Relaxed crystal structures

Cs2WCl6 (Fm-3m), relaxed in r2SCAN+U+rVV10:
{"group": "Fm-3m", "cell": {"a": 10.206}, "sites": [["W", "4a", 0, 0, 0], ["Cs", "8c", 0.25, 0.25, 0.25], ["Cl", "24e", 0.2354, 0, 0]]}

Cs3W2Cl9 (P-3m1), relaxed in r2SCAN+U+rVV10:
{"group": "P-3m1", "cell": {"a": 7.201, "c": 8.904}, "sites": [["Cs", "1a", 0, 0, 0], ["Cs", "2d", "1/3", "2/3", 0.6509], ["W", "2d", "1/3", "2/3", 0.168], ["Cl", "3e", 0.5, 0, 0], ["Cl", "6i", 0.1733, 0.8267, 0.3177]]}

WTcCl6 (P-31m), relaxed in r2SCAN+U+rVV10:
{"group": "P-31m", "cell": {"a": 6.03, "c": 11.778}, "sites": [["W", "2c", "1/3", "2/3", 0], ["Tc", "2d", "1/3", "2/3", 0.5], ["Cl", "6k", 0.3364, 0, 0.1221], ["Cl", "6k", 0.3481, 0, 0.6169]]}

BeWCl5 (C2/m), relaxed in r2SCAN+U+rVV10:
{"group": "C2/m", "cell": {"a": 5.641, "b": 10.828, "c": 11.715, "beta": 89.7}, "sites": [["W", "4g", 0, 0.3328, 0], ["Be", "4i", 0.2493, 0, 0.5], ["Cl", "4i", 0.3438, 0, 0.8782], ["Cl", "8j", 0.8453, 0.1711, 0.8729], ["Cl", "4i", 0.0015, 0, 0.3719], ["Cl", "4h", 0, 0.3607, 0.5]]}
